Relaxed structures from a DFT study of one Na atom on free-standing monolayer 1H-TaS2 with O in place of one S of the upper face

They can include metastable forms and reference structures, such as a clean host or a free molecule. Learned potentials proposed many of the starting structures, and made any amorphous part.

A slab (NaOS31Ta16), relaxed in rev-vdW-DF2:
49
Lattice="13.3021 0 0 -6.6511 11.52 0 0 0 17" pbc="T T F"
S -6.643 11.511 6.088
S 3.351 0.014 6.317
S 6.666 0.002 6.313
S 9.982 0.016 6.331
S 1.707 2.881 6.278
S 11.622 2.869 6.313
S 3.356 5.738 6.307
S 9.978 5.739 6.313
S 0.011 5.758 6.322
S -1.635 8.629 6.291
S 1.666 8.634 6.308
S 5.012 8.607 6.281
S 8.311 8.612 6.299
S 5.001 2.877 6.353
S 8.33 2.872 6.353
S 6.663 5.748 6.37
Ta 1.577 0.933 7.769
Ta 11.764 0.904 7.815
Ta 0.031 3.796 7.841
Ta -3.305 9.571 7.835
Ta 3.363 9.57 7.848
Ta 6.646 9.683 7.766
Ta 5.031 0.948 7.897
Ta 8.3 0.948 7.906
Ta 3.323 3.845 7.896
Ta 6.668 3.812 7.93
Ta 9.991 3.848 7.904
Ta -1.68 6.719 7.868
Ta 1.717 6.705 7.869
Ta 4.966 6.728 7.898
Ta 8.358 6.715 7.896
Ta 0.007 9.607 7.871
O -6.617 11.493 8.862
S -1.623 2.81 9.414
S 1.648 2.796 9.42
S 0.01 5.738 9.403
S -1.658 8.64 9.43
S 1.681 8.641 9.422
S -5.02 8.705 9.409
S 5.058 8.702 9.42
S -3.396 11.513 9.396
S 3.411 11.518 9.402
S 4.975 2.864 9.469
S 8.35 2.862 9.479
S 3.334 5.749 9.476
S -3.304 5.756 9.474
S 6.663 5.776 9.453
S 0.008 11.496 9.478
Na -5.791 11.039 10.911

A slab (NaOS31Ta16), relaxed in rev-vdW-DF2:
49
Lattice="13.3021 0 0 -6.6511 11.52 0 0 0 17" pbc="T T F"
Na -0.046 2.107 5.917
S 6.65 11.512 7.697
S 3.319 0.026 7.913
S 6.655 0.019 7.911
S 9.965 0.03 7.909
S 1.694 2.878 7.912
S 8.311 2.881 7.945
S -0.011 5.767 7.912
S 3.343 5.764 7.902
S 6.643 5.767 7.935
S 9.969 5.767 7.915
S -1.665 8.633 7.903
S 1.657 8.643 7.93
S 4.999 8.616 7.887
S 8.296 8.63 7.931
S 4.989 2.885 7.974
S 11.608 2.88 7.955
Ta 1.576 0.907 9.442
Ta 6.608 9.678 9.426
Ta 5 0.928 9.504
Ta 11.715 0.866 9.453
Ta 8.302 0.958 9.503
Ta 0.033 3.858 9.486
Ta 3.307 3.891 9.508
Ta 6.681 3.87 9.523
Ta 9.936 3.89 9.516
Ta -1.678 6.722 9.484
Ta 1.685 6.685 9.477
Ta 4.975 6.723 9.493
Ta 8.319 6.691 9.501
Ta -3.313 9.611 9.465
Ta -0.026 9.628 9.476
Ta 3.37 9.613 9.452
O 0.024 0 10.422
S 3.257 0.013 11.026
S 10.02 0.011 11.027
S 1.654 2.815 11.019
S 11.656 2.826 10.99
S 4.974 2.875 11.046
S -0.007 5.769 11.041
S -1.671 8.645 11.043
S 1.671 8.653 11.003
S 5.023 8.681 11.03
S 8.271 8.701 11
S 8.321 2.866 11.08
S -3.318 5.786 11.083
S 3.328 5.783 11.08
S 6.638 5.792 11.075
S 0.005 11.515 11.076

A slab (NaOS31Ta16), relaxed in rev-vdW-DF2:
49
Lattice="13.3021 0 0 -6.6511 11.52 0 0 0 17" pbc="T T F"
Na 6.692 9.434 5.898
S -0.001 0.008 7.716
S 3.323 0.018 7.909
S 6.657 0.014 7.92
S 9.967 0.027 7.918
S 1.679 2.871 7.908
S -0.011 5.77 7.919
S 3.341 5.758 7.924
S 9.974 5.76 7.931
S -1.663 8.631 7.92
S 4.998 8.617 7.935
S 4.99 2.879 7.979
S 8.316 2.875 7.953
S 11.622 2.874 7.952
S 6.648 5.769 7.962
S 1.659 8.641 7.952
S 8.304 8.628 7.974
Ta 1.601 0.928 9.433
Ta 4.995 0.911 9.508
Ta 8.301 0.947 9.51
Ta 11.708 0.889 9.454
Ta 0.035 3.848 9.478
Ta 6.678 3.844 9.531
Ta 3.294 3.861 9.511
Ta 9.959 3.866 9.52
Ta -1.669 6.714 9.5
Ta 1.673 6.677 9.494
Ta 4.969 6.695 9.527
Ta 8.335 6.67 9.535
Ta -3.283 9.632 9.491
Ta -0.034 9.63 9.494
Ta 3.349 9.629 9.48
Ta 6.62 9.726 9.488
O 0.028 0.023 10.44
S 3.251 0.019 11.041
S 10.028 0.02 11.042
S 1.637 2.814 11.041
S 11.668 2.824 11.017
S 1.669 8.644 11.022
S 5.021 8.669 11.036
S 8.283 8.687 11.011
S 4.971 2.867 11.052
S 8.328 2.861 11.085
S -3.303 5.763 11.102
S -0.008 5.754 11.058
S 3.317 5.76 11.093
S 6.643 5.774 11.091
S -1.667 8.635 11.064
S 0.005 11.518 11.087

A slab (NaOS31Ta16), relaxed in rev-vdW-DF2:
49
Lattice="13.3021 0 0 -6.6511 11.52 0 0 0 17" pbc="T T F"
Na -3.364 9.625 5.936
S -6.644 11.515 7.675
S 3.324 0.029 7.92
S 6.648 0.011 7.884
S 9.972 0.022 7.892
S 1.688 2.869 7.884
S 4.985 2.877 7.937
S 8.315 2.88 7.923
S 11.617 2.873 7.889
S 3.342 5.749 7.877
S -0.003 5.765 7.9
S 6.653 5.764 7.939
S 9.965 5.756 7.883
S -1.656 8.636 7.902
S 1.657 8.64 7.898
S 5.011 8.624 7.885
S 8.288 8.627 7.918
Ta 1.541 0.929 9.423
Ta 11.735 0.908 9.398
Ta 0.015 3.815 9.434
Ta 3.352 9.596 9.434
Ta 6.62 9.722 9.423
Ta 5.029 0.949 9.494
Ta 8.295 0.943 9.473
Ta 6.664 3.831 9.502
Ta 3.312 3.869 9.481
Ta 9.984 3.864 9.472
Ta -1.686 6.692 9.465
Ta 1.705 6.696 9.454
Ta 4.955 6.718 9.481
Ta 8.346 6.693 9.494
Ta -3.327 9.598 9.487
Ta 0.014 9.633 9.465
O -6.642 11.513 10.429
S 3.259 0.024 10.991
S 10.042 0.012 10.982
S 1.648 2.827 11.009
S 11.661 2.819 10.984
S 4.968 2.877 11.044
S 8.337 2.867 11.039
S 0.005 5.748 10.997
S 6.644 5.779 11.042
S -1.653 8.635 11.007
S 1.675 8.641 10.999
S 5.027 8.679 11.008
S 8.259 8.684 10.994
S -3.314 5.754 11.063
S 3.322 5.761 11.064
S 0.01 11.511 11.063

A slab (NaOS31Ta16), relaxed in rev-vdW-DF2:
49
Lattice="13.3021 0 0 -6.6511 11.52 0 0 0 17" pbc="T T F"
Na -4.824 10.479 5.916
S 13.293 0.007 7.696
S 3.335 0.029 7.944
S 6.655 0.008 7.908
S 9.967 0.024 7.92
S 1.689 2.873 7.905
S 8.316 2.881 7.936
S 11.611 2.88 7.91
S -0.005 5.766 7.924
S 3.338 5.751 7.905
S 9.971 5.75 7.908
S -1.661 8.643 7.908
S 1.653 8.645 7.914
S 5.009 8.626 7.903
S 8.295 8.62 7.932
S 4.987 2.882 7.955
S 6.651 5.76 7.964
Ta 11.722 0.924 9.426
Ta 6.622 9.704 9.444
Ta 1.551 0.941 9.451
Ta 5.041 0.955 9.512
Ta 8.288 0.961 9.499
Ta 0.009 3.812 9.455
Ta 6.673 3.819 9.522
Ta 3.318 3.863 9.502
Ta 9.97 3.858 9.498
Ta -1.692 6.723 9.482
Ta 1.696 6.712 9.475
Ta 4.958 6.723 9.502
Ta 8.354 6.695 9.511
Ta -3.309 9.582 9.491
Ta -0.007 9.622 9.482
Ta 3.345 9.592 9.457
O -6.647 11.511 10.425
S 3.263 0.02 11
S 10.039 0.011 11.004
S 1.648 2.833 11.032
S 11.659 2.825 11.013
S 0.001 5.75 11.013
S -1.657 8.64 11.049
S 1.67 8.647 11.024
S 5.026 8.684 11.03
S 8.263 8.688 11.007
S 4.969 2.879 11.066
S 8.336 2.87 11.076
S -3.309 5.755 11.082
S 3.317 5.763 11.077
S 6.645 5.778 11.056
S 0.011 11.506 11.084

A slab (NaOS31Ta16), relaxed in rev-vdW-DF2:
49
Lattice="13.3021 0 0 -6.6511 11.52 0 0 0 17" pbc="T T F"
Na 1.828 1.009 5.898
S 13.295 0 7.716
S 6.65 0.006 7.931
S 1.688 2.887 7.934
S 11.611 2.879 7.916
S 3.336 5.751 7.924
S 9.968 5.751 7.92
S -1.654 8.649 7.92
S 1.649 8.65 7.919
S 5.006 8.634 7.909
S 8.297 8.637 7.91
S 3.332 0.019 7.975
S 9.974 0.022 7.952
S 4.98 2.882 7.961
S 8.32 2.885 7.952
S -0.002 5.767 7.952
S 6.654 5.763 7.98
Ta 6.649 9.675 9.435
Ta 1.539 0.93 9.487
Ta 11.736 0.942 9.453
Ta 5.044 0.972 9.535
Ta 8.282 0.966 9.519
Ta -0.013 3.809 9.479
Ta 6.662 3.816 9.531
Ta 3.337 3.873 9.526
Ta 9.982 3.861 9.51
Ta -1.705 6.739 9.494
Ta 1.705 6.737 9.494
Ta 4.954 6.741 9.511
Ta 8.361 6.742 9.509
Ta -3.331 9.551 9.491
Ta 0.002 9.612 9.5
Ta 3.336 9.57 9.478
O 6.645 11.49 10.439
S 3.27 0.007 11.01
S 10.04 0.007 11.017
S 1.654 2.842 11.036
S 11.648 2.83 11.042
S 0 5.756 11.021
S 5.033 8.699 11.042
S 8.26 8.698 11.042
S 4.972 2.885 11.091
S 8.339 2.881 11.086
S -3.32 5.76 11.087
S 3.322 5.77 11.092
S 6.654 5.785 11.051
S -1.66 8.65 11.064
S 1.665 8.653 11.058
S 0.01 11.503 11.102
